Relaxed point defects in Sr3Al2O5Cu2Se2 (I4/mmm)

Each is one defect in a periodic cell, named by the atoms that it adds and removes. Nearby atoms may have rearranged, and its site needn't be the most stable one. Unless it was free, the lattice is the bulk crystal's, which may come from another functional.

One interstitial Al atom (Al19Cu18O45Se18Sr27, charge +3), loosely relaxed in r2SCAN:
127
Lattice="11.4686 0 0 0 11.4686 0 5.7343 5.7343 13.7523" pbc="T T T"
Al 7.57 7.565 1.732
Al 11.55 7.568 1.732
Al 7.566 11.546 1.732
Al 11.548 11.55 1.732
Al 3.823 3.822 1.764
Al 7.666 3.821 1.754
Al 11.451 3.823 1.754
Al 3.825 7.664 1.755
Al 3.823 11.45 1.755
O 3.822 1.892 2.049
O 7.687 1.886 2.046
O 11.434 1.89 2.044
O 5.754 3.821 2.049
O 3.826 5.754 2.05
O 7.685 5.756 2.044
O 11.43 5.76 2.047
O 1.891 7.683 2.045
O 5.761 7.685 2.046
O 1.888 11.43 2.046
O 5.757 11.432 2.044
O 1.893 3.823 2.05
O 9.559 3.823 2.075
O 9.549 7.785 2.147
O 11.33 9.549 2.148
O 3.825 9.557 2.075
O 7.785 9.567 2.147
O 9.568 11.331 2.145
Al 9.557 9.558 2.155
Sr 1.929 1.927 3.701
Sr 5.719 1.927 3.7
Sr 9.559 1.909 3.739
Sr 1.93 5.719 3.7
Sr 5.72 5.719 3.699
Sr 9.555 5.736 3.739
Sr 1.914 9.559 3.74
Sr 5.739 9.558 3.739
Sr 9.554 9.56 4.867
Se 3.826 3.827 5.277
Se 7.644 3.826 5.258
Se 11.476 3.824 5.259
Se 3.826 7.644 5.257
Se 3.822 11.476 5.258
Se 7.571 7.57 5.39
Se 11.543 7.572 5.389
Se 7.575 11.541 5.389
Se 11.545 11.544 5.387
Cu 9.559 3.822 6.84
Cu 3.822 9.559 6.84
Cu 5.729 3.82 6.864
Cu 13.389 3.82 6.864
Cu 7.643 5.639 6.931
Cu 11.469 5.64 6.93
Cu 3.821 5.729 6.865
Cu 5.64 7.641 6.931
Cu 13.475 7.644 6.932
Cu 5.641 11.467 6.928
Cu 13.473 11.468 6.926
Cu 3.821 13.389 6.863
Cu 7.646 13.474 6.931
Cu 11.468 13.472 6.925
Cu 9.555 7.45 6.969
Cu 7.451 9.554 6.969
Cu 11.662 9.554 6.97
Cu 9.555 11.661 6.971
Se 9.554 9.554 8.282
Se 5.732 5.73 8.458
Se 9.555 5.679 8.525
Se 13.378 5.73 8.459
Se 5.68 9.554 8.524
Se 13.432 9.56 8.527
Se 5.731 13.376 8.459
Se 9.561 13.431 8.527
Se 13.374 13.374 8.457
Sr 15.288 15.289 9.875
Sr 7.651 7.649 10.007
Sr 15.293 7.627 10.02
Sr 11.46 7.651 10.007
Sr 7.651 11.46 10.006
Sr 11.463 11.461 10.007
Sr 15.288 11.483 10.019
Sr 7.63 15.291 10.019
Sr 11.484 15.289 10.019
O 15.291 5.728 11.618
O 15.29 13.383 11.618
O 5.728 15.289 11.616
O 13.382 15.29 11.619
O 7.646 5.739 11.675
O 11.467 5.74 11.675
O 5.74 7.646 11.676
O 13.373 7.646 11.673
O 9.555 7.651 11.663
O 7.652 9.556 11.663
O 11.461 9.556 11.662
O 15.291 9.556 11.683
O 5.739 11.467 11.674
O 9.556 11.46 11.662
O 13.372 11.465 11.676
O 7.647 13.372 11.676
O 11.467 13.371 11.674
O 9.556 15.29 11.683
Al 9.556 5.74 11.946
Al 5.765 5.764 11.925
Al 13.348 5.766 11.925
Al 5.74 9.556 11.946
Al 13.373 9.556 11.946
Al 5.766 13.347 11.925
Al 13.346 13.346 11.925
Al 9.557 13.372 11.947
Al 9.556 9.556 11.953
Sr 15.29 15.289 13.177
O 9.556 5.731 13.731
Sr 7.671 7.671 13.694
Sr 11.443 7.67 13.695
Sr 15.292 7.672 13.66
O 5.732 9.558 13.731
O 9.557 9.557 13.737
O 13.383 9.554 13.731
Sr 7.671 11.442 13.696
Sr 11.444 11.441 13.696
Sr 15.292 11.44 13.66
O 9.559 13.382 13.732
O 13.421 13.422 13.724
O 17.16 13.421 13.724
Sr 7.674 15.291 13.66
Sr 11.441 15.291 13.661
O 13.423 17.161 13.723
O 17.162 17.158 13.723

One interstitial Al atom (Al19Cu18O45Se18Sr27, charge +2, atomic moments summing to 0.5 μB), loosely relaxed in r2SCAN:
127
Lattice="11.4686 0 0 0 11.4686 0 5.7343 5.7343 13.7523" pbc="T T T"
Al 7.667 3.821 1.75
Al 11.448 3.822 1.749
Al 7.597 7.595 1.692
Al 11.519 7.595 1.691
Al 3.823 7.666 1.75
Al 3.823 11.447 1.75
Al 7.597 11.517 1.692
Al 11.519 11.518 1.691
Al 3.824 3.822 1.763
O 3.823 1.893 2.047
O 7.68 1.884 2.042
O 11.437 1.886 2.041
O 1.895 3.821 2.047
O 5.753 3.823 2.048
O 3.825 5.752 2.047
O 7.68 5.76 2.042
O 11.435 5.76 2.042
O 1.886 7.68 2.041
O 5.761 7.678 2.041
O 9.558 7.767 1.978
O 7.769 9.557 1.98
O 11.349 9.557 1.976
O 9.559 11.348 1.978
O 1.886 11.435 2.041
O 5.761 11.434 2.042
O 9.558 3.824 2.075
O 3.823 9.557 2.075
Al 9.56 9.557 2.416
Sr 1.919 1.917 3.684
Sr 5.727 1.919 3.685
Sr 9.559 1.864 3.708
Sr 1.919 5.727 3.683
Sr 5.727 5.727 3.686
Sr 9.557 5.783 3.711
Sr 1.864 9.558 3.71
Sr 5.783 9.555 3.71
Se 7.65 3.82 5.247
Se 11.466 3.818 5.244
Se 3.823 7.65 5.246
Sr 9.549 9.554 5.214
Se 3.823 11.466 5.245
Se 3.826 3.826 5.27
Se 11.564 7.55 5.436
Se 7.555 7.553 5.438
Se 7.546 11.568 5.438
Se 11.562 11.561 5.433
Cu 9.559 3.821 6.829
Cu 13.395 3.821 6.848
Cu 3.82 9.558 6.829
Cu 3.823 13.394 6.848
Cu 5.725 3.821 6.852
Cu 7.643 5.601 6.948
Cu 11.474 5.6 6.947
Cu 3.822 5.724 6.852
Cu 5.602 7.642 6.947
Cu 13.512 7.639 6.95
Cu 5.6 11.472 6.947
Cu 13.513 11.474 6.948
Cu 11.475 13.512 6.948
Cu 9.56 7.359 7.024
Cu 7.36 9.56 7.023
Cu 11.758 9.558 7.02
Cu 9.558 11.758 7.02
Cu 7.641 13.513 6.951
Se 9.559 9.556 8.304
Se 5.723 5.722 8.461
Se 13.39 5.719 8.464
Se 5.721 13.387 8.46
Se 13.393 13.391 8.462
Se 9.555 5.641 8.57
Se 5.639 9.556 8.569
Se 13.474 9.558 8.571
Se 9.558 13.475 8.57
Sr 15.296 15.288 9.93
Sr 15.291 7.625 10.031
Sr 7.654 7.655 10.009
Sr 11.458 7.653 10.013
Sr 7.656 11.456 10.009
Sr 11.458 11.459 10.011
Sr 15.291 11.487 10.031
Sr 7.623 15.289 10.03
Sr 11.486 15.29 10.032
O 7.651 5.739 11.645
O 11.462 5.738 11.647
O 15.291 5.73 11.633
O 13.372 7.65 11.647
O 5.739 7.65 11.646
O 5.74 11.461 11.647
O 13.372 11.461 11.647
O 7.651 13.371 11.647
O 11.461 13.372 11.648
O 15.29 13.381 11.634
O 5.731 15.29 11.634
O 13.383 15.29 11.632
O 9.555 7.652 11.664
O 7.652 9.556 11.665
O 11.46 9.556 11.665
O 15.29 9.556 11.684
O 9.556 11.459 11.666
O 9.555 15.29 11.684
Al 9.556 5.735 11.937
Al 5.763 5.763 11.911
Al 13.349 5.762 11.913
Al 5.735 9.555 11.936
Al 13.377 9.555 11.936
Al 5.763 13.349 11.911
Al 13.349 13.349 11.912
Al 9.556 13.376 11.936
Al 9.556 9.556 11.955
Sr 15.291 15.289 13.311
O 5.743 5.742 13.687
O 9.557 5.729 13.724
O 13.371 5.741 13.688
Sr 7.664 7.663 13.691
Sr 11.45 7.662 13.694
Sr 15.291 7.658 13.665
O 5.73 9.557 13.724
O 9.557 9.556 13.738
O 13.384 9.556 13.724
Sr 7.664 11.449 13.695
Sr 11.45 11.449 13.693
Sr 15.291 11.454 13.664
O 5.743 13.369 13.687
O 9.557 13.383 13.724
O 13.371 13.37 13.687
Sr 7.659 15.29 13.664
Sr 11.455 15.29 13.665

O in place of one Sr atom (Al18Cu18O46Se18Sr26, charge -2), relaxed in r2SCAN:
126
Lattice="11.4686 0 0 0 11.4686 0 5.7343 5.7343 13.7523" pbc="T T T"
O 3.824 0.055 0.012
O 3.78 3.737 0.019
O 0 3.81 0.002
O 7.697 3.762 0.02
O 11.405 7.634 0.012
O 7.721 7.678 0.018
O 0 11.459 0.002
O 7.65 11.458 -0.001
Al 3.832 7.628 1.723
Al 3.823 3.807 1.778
Al 7.647 3.812 1.782
Al 11.475 3.816 1.78
Al 7.651 7.635 1.777
Al 11.461 7.634 1.779
Al 3.826 11.467 1.778
Al 7.643 11.452 1.777
Al 11.476 11.452 1.772
O 3.823 1.9 2.119
O 7.653 1.891 2.097
O 11.472 1.898 2.078
O 1.907 3.81 2.095
O 5.738 3.802 2.073
O 9.568 3.807 2.095
O 3.819 5.721 2.051
O 7.659 5.721 2.072
O 11.467 5.726 2.083
O 1.911 7.635 2.051
O 5.738 7.639 2.052
O 9.559 7.637 2.116
O 3.824 9.548 2.054
O 11.469 9.546 2.084
O 7.651 9.552 2.094
O 1.913 11.458 2.086
O 5.735 11.458 2.086
O 9.563 11.455 2.079
Sr 1.917 1.901 3.703
Sr 5.735 1.9 3.709
Sr 9.564 1.897 3.709
Sr 1.921 5.735 3.691
Sr 5.727 5.732 3.664
Sr 9.563 5.725 3.709
Sr 1.921 9.539 3.689
Sr 5.726 9.536 3.691
Sr 9.559 9.542 3.706
Se 3.844 3.826 5.275
Se 7.63 3.828 5.25
Se 11.485 3.839 5.285
Se 3.83 7.639 5.285
Se 7.628 7.624 5.274
Se 11.483 7.638 5.284
Se 3.826 11.449 5.284
Se 7.622 11.443 5.281
Se 11.482 11.449 5.303
Cu 9.537 11.165 6.759
Cu 11.772 13.391 6.756
Cu 5.736 3.807 6.878
Cu 9.535 3.849 6.873
Cu 13.462 3.823 6.925
Cu 3.814 5.738 6.89
Cu 7.649 5.728 6.878
Cu 11.479 5.741 6.879
Cu 5.722 7.643 6.892
Cu 9.551 7.63 6.892
Cu 13.403 7.649 6.924
Cu 3.807 9.527 6.926
Cu 7.633 9.469 6.926
Cu 11.499 9.505 6.916
Cu 5.722 11.442 6.881
Cu 13.426 11.427 6.917
Cu 3.834 13.376 6.892
Cu 7.613 13.389 6.873
Se 9.698 13.234 8.03
Se 5.739 5.715 8.458
Se 9.565 5.682 8.475
Se 13.359 5.72 8.487
Se 9.571 9.514 8.49
Se 5.738 9.559 8.489
Se 13.362 9.558 8.484
Se 5.779 13.361 8.473
Se 13.417 13.354 8.493
O 9.426 13.499 9.876
Sr 7.646 7.635 10.045
Sr 15.285 7.641 10.046
Sr 15.291 15.279 10.048
Sr 11.48 7.695 10.07
Sr 15.232 11.446 10.075
Sr 7.763 11.502 10.081
Sr 7.677 15.249 10.092
Sr 11.427 15.164 10.078
O 7.631 5.736 11.688
O 11.478 5.733 11.677
O 15.296 5.729 11.682
O 5.731 7.63 11.683
O 9.548 7.629 11.65
O 13.398 7.627 11.673
O 7.632 9.532 11.667
O 15.302 9.528 11.674
O 5.726 11.447 11.679
O 15.298 13.38 11.651
O 5.724 15.295 11.69
O 13.392 15.296 11.666
O 11.478 9.477 11.839
O 9.51 11.412 11.845
O 13.446 11.449 11.838
Al 9.627 13.299 11.843
O 7.574 13.374 11.773
O 11.514 13.419 11.845
O 9.554 15.353 11.771
Al 5.734 5.724 11.976
Al 9.57 5.74 11.984
Al 13.37 5.721 11.964
Al 5.738 9.557 11.966
Al 9.602 9.569 11.987
Al 13.344 9.584 11.987
Al 13.358 13.326 11.986
Al 5.718 13.355 11.983
Sr 11.459 11.469 13.59
Sr 7.648 7.643 13.724
Sr 15.286 7.64 13.72
Sr 11.479 7.65 13.742
Sr 15.275 11.448 13.739
Sr 7.674 11.476 13.699
O 9.545 13.382 13.707
Sr 7.684 15.245 13.689
Sr 11.449 15.253 13.7
Sr 15.285 15.28 13.722

O in place of one Sr atom (Al18Cu18O46Se18Sr26, charge -4), loosely relaxed in r2SCAN:
126
Lattice="11.4686 0 0 0 11.4686 0 5.7343 5.7343 13.7523" pbc="T T T"
O 7.813 3.796 0.05
O 11.281 3.839 0.043
Sr 9.545 5.781 0.01
O 7.712 7.722 0.043
O 11.457 7.673 0.01
Sr 5.771 9.555 0.009
O 3.828 11.292 0.042
O 7.663 11.467 0.01
O 11.455 11.464 0.009
O 3.786 7.824 0.05
Al 3.835 3.845 1.728
Al 7.674 3.828 1.796
Al 11.435 3.834 1.793
Al 3.819 7.684 1.796
Al 7.661 7.671 1.815
Al 11.472 7.661 1.798
Al 3.824 11.445 1.792
Al 7.652 11.482 1.798
Al 11.474 11.484 1.791
O 3.829 1.916 2.037
O 1.906 3.839 2.038
O 7.653 1.918 2.089
O 11.468 1.929 2.069
O 5.747 3.835 2.051
O 7.66 5.749 2.067
O 11.463 5.743 2.073
O 3.824 5.756 2.052
O 1.908 7.663 2.089
O 5.739 7.67 2.066
O 9.571 7.666 2.115
O 7.657 9.581 2.113
O 11.472 9.574 2.085
O 1.919 11.475 2.07
O 5.733 11.471 2.074
O 9.563 11.48 2.085
O 9.554 3.834 2.194
O 3.824 9.564 2.194
Sr 1.934 1.944 3.661
Sr 5.722 1.933 3.672
Sr 9.564 1.924 3.716
Sr 1.923 5.736 3.674
Sr 5.725 5.736 3.66
Sr 9.565 5.746 3.721
Sr 1.913 9.571 3.72
Sr 5.738 9.575 3.722
Sr 9.567 9.577 3.796
Se 7.57 7.581 5.148
Se 11.553 11.559 5.132
Se 11.548 7.589 5.167
Se 7.578 11.558 5.166
Se 3.834 3.846 5.287
Se 7.631 3.84 5.276
Se 11.495 3.847 5.276
Se 3.831 7.639 5.276
Se 3.835 11.503 5.278
Cu 9.548 7.426 6.646
Cu 7.418 9.557 6.647
Cu 11.716 9.598 6.639
Cu 9.59 11.725 6.638
Cu 5.738 3.818 6.919
Cu 9.558 3.829 6.9
Cu 13.403 3.837 6.926
Cu 3.811 5.749 6.919
Cu 7.649 5.733 6.877
Cu 11.476 5.739 6.868
Cu 5.724 7.657 6.877
Cu 13.404 7.677 6.891
Cu 3.822 9.567 6.899
Cu 5.731 11.485 6.868
Cu 13.396 11.514 6.866
Cu 3.828 13.41 6.925
Cu 7.669 13.412 6.894
Cu 11.506 13.404 6.865
Se 9.568 9.576 7.614
Se 13.362 9.61 8.432
Se 9.599 13.37 8.437
Se 5.756 5.765 8.469
Se 9.57 5.776 8.475
Se 13.347 5.776 8.479
Se 5.767 9.578 8.474
Se 5.766 13.353 8.48
Se 13.371 13.377 8.458
Sr 15.269 7.664 10.044
Sr 11.301 7.95 10.049
Sr 7.94 11.31 10.048
Sr 7.654 15.278 10.043
Sr 15.288 15.296 10.045
Sr 15.228 11.493 10.065
Sr 11.482 15.24 10.066
Sr 7.78 7.791 10.163
O 9.463 9.473 10.254
O 15.278 9.559 11.622
O 9.548 15.289 11.622
O 7.62 5.708 11.699
O 11.496 5.69 11.699
O 15.289 5.735 11.675
O 5.698 7.63 11.7
O 13.383 7.644 11.681
O 5.678 11.507 11.7
O 7.633 13.394 11.682
O 15.295 13.422 11.668
O 5.724 15.3 11.675
O 13.412 15.305 11.668
O 9.578 7.475 11.915
O 7.465 9.59 11.915
Al 9.712 9.722 11.938
O 13.466 11.504 11.862
O 11.493 13.476 11.862
Al 5.739 5.749 11.972
Al 9.587 5.679 12.018
Al 13.359 5.753 11.963
O 11.576 9.545 11.987
Al 5.668 9.597 12.018
Al 13.39 9.614 12.03
O 9.535 11.587 11.987
Al 5.742 13.37 11.962
Al 9.604 13.401 12.03
Al 13.359 13.37 12.003
Sr 15.287 7.63 13.731
Sr 7.687 7.696 13.668
Sr 11.451 7.657 13.693
O 9.55 9.56 13.739
Sr 7.647 11.461 13.693
Sr 11.499 11.509 13.653
Sr 7.62 15.297 13.73
Sr 15.295 15.304 13.736

O in place of one Sr atom (Al18Cu18O46Se18Sr26, charge -3, atomic moments summing to 0.8 μB), relaxed in r2SCAN:
126
Lattice="11.4686 0 0 0 11.4686 0 5.7343 5.7343 13.7523" pbc="T T T"
O 3.828 0.129 0.031
O 3.784 3.689 0.036
O 7.706 3.753 0.03
O 11.462 3.804 0.005
O 11.331 7.63 0.032
O 7.771 7.674 0.037
O 7.655 11.466 0.005
O 11.462 11.466 0.006
Al 3.836 7.623 1.722
Al 3.822 3.796 1.788
Al 7.654 3.806 1.795
Al 11.475 3.813 1.786
Al 7.663 7.636 1.788
Al 11.447 7.633 1.788
Al 3.826 11.482 1.787
Al 7.646 11.453 1.786
Al 11.478 11.45 1.781
O 1.91 7.631 2.04
O 3.829 9.55 2.04
O 7.655 1.89 2.103
O 11.473 1.897 2.079
O 1.907 3.809 2.093
O 5.74 3.797 2.072
O 9.57 3.805 2.105
O 3.824 5.715 2.053
O 7.661 5.719 2.072
O 11.465 5.725 2.084
O 5.744 7.636 2.052
O 11.47 9.541 2.077
O 7.65 9.552 2.091
O 1.919 11.458 2.077
O 5.734 11.463 2.083
O 9.564 11.454 2.079
O 3.826 1.905 2.163
O 9.555 7.634 2.162
Sr 1.918 1.9 3.706
Sr 5.739 1.896 3.716
Sr 9.568 1.891 3.73
Sr 1.924 5.738 3.681
Sr 5.73 5.731 3.661
Sr 9.564 5.725 3.716
Sr 1.932 9.527 3.671
Sr 5.727 9.536 3.682
Sr 9.56 9.54 3.706
Se 7.601 3.855 5.201
Se 11.513 3.86 5.223
Se 7.602 11.419 5.22
Se 11.533 11.398 5.193
Se 3.839 3.833 5.277
Se 3.833 7.629 5.287
Se 7.629 7.623 5.276
Se 11.488 7.626 5.281
Se 3.836 11.444 5.281
Cu 9.573 11.175 6.665
Cu 11.748 13.355 6.669
Cu 9.532 3.945 6.767
Cu 7.51 13.396 6.766
Cu 5.726 3.813 6.88
Cu 13.431 3.807 6.914
Cu 3.81 5.73 6.907
Cu 7.645 5.734 6.879
Cu 11.474 5.731 6.875
Cu 5.73 7.648 6.91
Cu 9.555 7.636 6.893
Cu 13.404 7.636 6.924
Cu 3.821 9.526 6.927
Cu 7.649 9.498 6.908
Cu 11.508 9.512 6.886
Cu 13.415 11.419 6.888
Cu 5.732 11.451 6.873
Cu 3.822 13.374 6.896
Se 9.649 13.27 7.784
Se 5.745 5.709 8.465
Se 9.564 5.692 8.473
Se 13.35 5.707 8.486
Se 9.59 9.541 8.455
Se 5.753 9.577 8.487
Se 13.367 9.556 8.469
Se 13.383 13.334 8.46
Se 5.766 13.362 8.473
Sr 7.652 7.649 10.047
Sr 15.285 7.643 10.042
Sr 15.277 15.275 10.047
Sr 11.48 7.697 10.068
Sr 15.229 11.445 10.068
Sr 7.85 11.571 10.075
O 9.431 13.497 10.115
Sr 11.356 15.078 10.076
Sr 7.728 15.198 10.137
O 9.549 7.641 11.636
O 15.287 13.378 11.637
O 15.292 5.734 11.679
O 7.626 5.751 11.697
O 11.487 5.756 11.683
O 5.725 7.635 11.678
O 13.405 7.63 11.668
O 7.631 9.539 11.672
O 15.297 9.522 11.669
O 5.702 11.44 11.683
O 5.707 15.301 11.698
O 13.389 15.296 11.673
O 11.484 9.47 11.851
O 9.521 11.38 11.924
O 13.457 11.442 11.851
Al 9.663 13.264 11.876
O 7.512 13.362 11.872
O 11.547 13.406 11.925
O 9.565 15.415 11.872
Al 5.738 5.721 11.975
Al 13.362 5.718 11.963
Al 9.579 5.767 12.007
Al 5.741 9.566 11.963
Al 9.6 9.554 12.01
Al 13.35 9.577 11.995
Al 5.691 13.348 12.007
Al 13.374 13.326 12.01
Sr 11.477 11.451 13.617
Sr 7.632 7.644 13.726
Sr 15.292 7.636 13.722
Sr 7.661 11.477 13.696
O 9.553 13.374 13.72
Sr 7.687 15.241 13.68
Sr 11.45 15.267 13.695
Sr 15.284 15.295 13.727
Sr 11.493 7.65 13.75
Sr 15.278 11.434 13.751

O in place of one Cu atom (Al18Cu17O46Se18Sr27, charge -1), loosely relaxed in r2SCAN:
126
Lattice="11.4686 0 0 0 11.4686 0 5.7343 5.7343 13.7523" pbc="T T T"
O 0.019 0.015 -0.001
O 7.629 0.014 0.011
Sr 9.559 1.92 0.026
O 0.009 3.827 0.004
O 7.643 3.832 -0.001
Sr 9.557 5.747 0.01
O 7.65 7.67 0.007
O 11.466 7.67 0.008
Sr 9.559 9.58 0.022
Al 7.652 3.835 1.779
Al 11.462 3.834 1.784
Al 3.831 3.853 1.762
Al 3.834 7.639 1.758
Al 7.66 7.667 1.79
Al 11.456 7.662 1.783
Al 3.822 11.485 1.755
Al 7.638 11.483 1.789
Al 11.488 11.482 1.773
O 3.829 1.941 2.042
O 1.916 3.855 2.046
O 1.916 7.635 2.043
O 3.83 9.555 2.032
O 1.936 11.479 2.036
O 7.634 1.923 2.076
O 11.475 1.918 2.08
O 5.737 3.846 2.063
O 9.558 3.835 2.053
O 3.829 5.748 2.076
O 7.658 5.748 2.073
O 11.461 5.75 2.06
O 5.74 7.653 2.065
O 9.561 7.669 2.077
O 7.645 9.58 2.088
O 11.474 9.577 2.076
O 5.714 11.482 2.07
O 9.564 11.486 2.051
Sr 5.705 1.936 3.706
Sr 1.931 1.966 3.673
Sr 1.89 5.732 3.719
Sr 9.578 5.744 3.725
Sr 5.745 5.751 3.708
Sr 1.934 9.515 3.65
Sr 5.716 9.562 3.703
Sr 9.537 1.901 3.761
Sr 9.562 9.642 3.784
Se 3.819 3.841 5.302
Se 7.64 3.848 5.287
Se 11.47 3.77 5.301
Se 3.835 7.648 5.306
Se 7.648 7.666 5.284
Se 11.488 7.661 5.307
Se 3.687 11.47 5.324
Se 7.379 11.5 5.321
O 10.124 11.553 5.256
Se 11.953 11.442 5.37
Cu 11.465 5.685 6.839
Cu 5.727 3.842 6.881
Cu 9.583 3.805 6.875
Cu 13.335 3.796 6.886
Cu 3.816 5.725 6.9
Cu 7.667 5.744 6.874
Cu 9.57 7.633 6.867
Cu 13.405 7.615 6.888
Cu 5.751 7.652 6.886
Cu 3.825 9.537 6.9
Cu 11.677 9.543 6.919
Cu 7.593 9.564 6.874
Cu 5.572 11.491 6.945
Cu 3.773 13.426 6.924
Cu 7.601 13.464 6.911
Cu 9.202 11.548 7.057
Cu 13.511 11.492 7.208
Se 9.617 9.575 8.374
Se 13.375 5.739 8.473
Se 5.744 5.751 8.467
Se 9.565 5.75 8.468
Se 5.731 9.557 8.503
Se 5.709 13.409 8.495
Se 9.57 13.427 8.479
Se 13.448 9.497 8.591
Se 13.374 13.451 8.557
Sr 7.665 7.67 10.03
Sr 11.47 7.658 10.044
Sr 7.655 11.497 10.03
Sr 11.478 11.494 10.014
Sr 7.654 15.293 10.032
Sr 11.465 15.298 10.03
Sr 15.31 7.636 10.075
Sr 15.294 11.501 10.072
Sr 15.292 15.307 10.061
O 15.298 5.748 11.71
O 7.658 5.752 11.675
O 11.468 5.751 11.676
O 5.752 7.655 11.688
O 9.561 7.668 11.676
O 13.38 7.651 11.699
O 7.651 9.575 11.676
O 11.474 9.573 11.68
O 15.3 9.565 11.701
O 5.738 11.484 11.7
O 9.564 11.481 11.661
O 13.386 11.484 11.705
O 7.643 13.393 11.701
O 11.475 13.393 11.693
O 15.301 13.402 11.714
O 5.747 15.311 11.69
O 9.559 15.303 11.689
O 13.378 15.315 11.7
Al 5.748 5.746 11.977
Al 9.563 5.748 11.963
Al 13.378 5.747 11.985
Al 5.739 9.571 11.978
Al 9.565 9.583 11.964
Al 13.387 9.568 11.97
Al 5.736 13.399 11.984
Al 9.562 13.387 11.957
Al 13.388 13.403 11.973
O 9.569 5.756 13.736
Sr 7.655 7.665 13.741
O 9.565 9.588 13.74
Sr 11.489 11.486 13.733
O 9.568 13.371 13.737
Sr 7.657 15.298 13.73
Sr 11.469 15.3 13.741
Sr 11.472 7.665 13.751
Sr 7.638 11.486 13.75

O in place of one Cu atom (Al18Cu17O46Se18Sr27, charge -3), loosely relaxed in r2SCAN:
126
Lattice="11.4686 0 0 0 11.4686 0 5.7343 5.7343 13.7523" pbc="T T T"
O 7.671 0.015 0.03
O 11.465 0.018 0.022
Sr 1.891 1.911 0.034
Sr 5.766 1.91 0.041
O 7.671 3.804 0.031
O 11.464 3.802 0.021
Sr 9.565 5.708 0.033
O 11.4 7.645 0
Sr 9.565 9.582 0.032
Sr 9.558 1.91 0.132
Al 3.814 7.644 1.689
Al 3.82 3.806 1.763
Al 7.649 3.826 1.832
Al 11.473 3.817 1.818
Al 7.674 7.644 1.761
Al 11.464 7.644 1.766
Al 3.82 11.482 1.764
Al 7.649 11.462 1.83
Al 11.472 11.472 1.818
O 5.713 3.833 2.027
O 3.813 5.738 1.994
O 11.481 5.745 2.045
O 7.649 5.758 2.031
O 1.915 7.644 2.013
O 5.726 7.644 1.981
O 7.648 9.53 2.032
O 11.481 9.544 2.046
O 3.813 9.55 1.993
O 5.713 11.457 2.028
O 3.821 1.91 2.098
O 7.639 1.909 2.072
O 11.48 1.911 2.076
O 1.927 3.824 2.053
O 9.567 3.83 2.074
O 9.573 7.645 2.1
O 1.927 11.465 2.053
O 9.566 11.459 2.074
Sr 1.911 1.912 3.736
Sr 5.725 1.912 3.712
Sr 1.927 5.745 3.687
Sr 9.571 5.736 3.725
Sr 5.703 5.778 3.652
Sr 1.932 9.542 3.683
Sr 5.7 9.512 3.653
Sr 9.569 9.554 3.726
Sr 9.553 1.91 3.928
Se 7.548 3.929 5.01
Se 7.549 11.36 5.01
Se 11.554 3.872 5.156
Se 11.553 11.421 5.157
Se 3.825 3.836 5.289
Se 3.83 7.649 5.291
Se 7.644 7.649 5.297
Se 11.484 7.647 5.3
Se 3.828 11.46 5.288
O 9.35 13.379 6.387
Cu 5.836 3.801 6.772
Cu 7.702 5.612 6.779
Cu 11.482 5.642 6.818
Cu 7.702 9.679 6.784
Cu 11.482 9.65 6.82
Cu 5.833 11.484 6.771
Cu 13.322 3.77 6.853
Cu 3.831 5.72 6.869
Cu 5.756 7.643 6.866
Cu 9.565 7.643 6.879
Cu 13.38 7.643 6.874
Cu 3.832 9.576 6.87
Cu 13.323 11.518 6.853
Cu 3.772 13.383 6.877
Cu 9.69 3.704 7.036
Cu 9.691 11.583 7.035
Cu 7.616 13.374 7.136
Se 5.756 5.718 8.428
Se 9.57 5.683 8.407
Se 5.756 9.566 8.429
Se 9.569 9.6 8.408
Se 5.718 13.374 8.436
Se 13.393 5.732 8.455
Se 13.395 9.55 8.455
Se 13.344 13.378 8.454
Se 9.606 13.388 9.25
Sr 7.65 7.647 10.02
Sr 11.486 7.645 10.03
Sr 15.306 7.644 10.042
Sr 15.29 11.462 10.026
Sr 15.287 15.292 10.027
Sr 7.626 11.439 10.073
Sr 11.526 11.435 10.08
Sr 7.636 15.306 10.072
Sr 11.524 15.317 10.077
O 9.564 7.643 11.605
O 15.308 13.378 11.629
O 15.302 5.749 11.682
O 7.63 5.764 11.691
O 11.5 5.765 11.71
O 5.735 7.644 11.672
O 13.403 7.644 11.685
O 7.63 9.523 11.694
O 11.501 9.523 11.711
O 15.302 9.54 11.683
O 5.712 11.442 11.703
O 13.422 11.439 11.715
O 5.714 15.314 11.7
O 13.42 15.317 11.713
O 9.569 11.381 11.768
O 7.57 13.377 11.755
Al 9.57 13.377 11.837
O 11.564 13.378 11.784
O 9.57 15.374 11.77
Al 5.723 5.753 11.995
Al 9.564 5.76 11.983
Al 13.412 5.755 12.004
Al 5.723 9.536 11.994
Al 9.564 9.526 11.982
Al 13.412 9.533 12.004
Al 5.716 13.379 11.984
Al 13.423 13.379 11.983
O 9.549 5.825 13.749
O 9.55 9.464 13.748
Sr 7.657 11.472 13.712
Sr 11.471 11.477 13.719
O 9.549 13.378 13.67
O 13.486 13.379 13.749
Sr 7.658 15.284 13.711
Sr 11.47 15.281 13.721
